Relaxed point defects in ThHf2N3 (P-3m1)

Each is one defect in a periodic cell, named by the atoms that it adds and removes. Nearby atoms may have rearranged, and its site needn't be the most stable one. Unless it was free, the lattice is the bulk crystal's, which may come from another functional.

One N vacancy (Hf18N26Th9), relaxed in r2SCAN:
53
Lattice="9.8384 0 0 -4.9192 8.5203 0 4.9192 2.8401 8.532" pbc="T T T"
Th -1.638 2.84 0
Th 1.638 2.84 0
Th 4.919 2.84 0
Th -3.279 5.682 0
Th 3.279 5.682 0
Th -1.641 8.519 0
Th 1.641 8.519 0
Th 4.919 8.52 0.018
N 1.633 0.943 1.803
N 4.919 0.946 1.798
N 8.206 0.943 1.803
N 0 3.792 1.794
N 3.279 3.787 1.798
N 6.559 3.787 1.798
N -1.636 6.624 1.794
N 1.636 6.624 1.794
N 4.919 6.635 1.803
Hf 3.268 1.887 2.922
Hf 6.571 1.887 2.922
Hf 9.838 1.951 2.908
Hf 1.649 4.728 2.942
Hf 4.919 4.747 2.922
Hf 8.189 4.728 2.942
Hf 3.23 7.545 2.908
Hf 6.609 7.545 2.908
Hf 0 7.585 2.942
N 1.645 2.849 4.266
N 4.919 2.84 4.255
N 8.194 2.849 4.266
N 3.275 5.672 4.266
N 6.564 5.672 4.266
N 9.838 5.68 4.277
N -1.63 8.52 4.266
N 1.63 8.52 4.266
Hf 3.27 3.792 5.59
Hf 6.568 3.792 5.59
Hf 9.838 3.773 5.61
Hf 1.651 6.634 5.61
Hf 4.919 6.57 5.624
Hf 8.187 6.634 5.61
Hf 0 9.456 5.59
Hf 3.23 9.496 5.624
Hf 6.609 9.496 5.624
N 4.919 4.729 6.738
N 8.198 4.733 6.734
N 11.479 4.733 6.734
N 3.286 7.578 6.729
N 6.552 7.578 6.729
N 9.838 7.574 6.734
N 1.636 10.416 6.738
N 4.919 10.406 6.729
N 8.203 10.416 6.738
Th 4.919 8.52 8.514
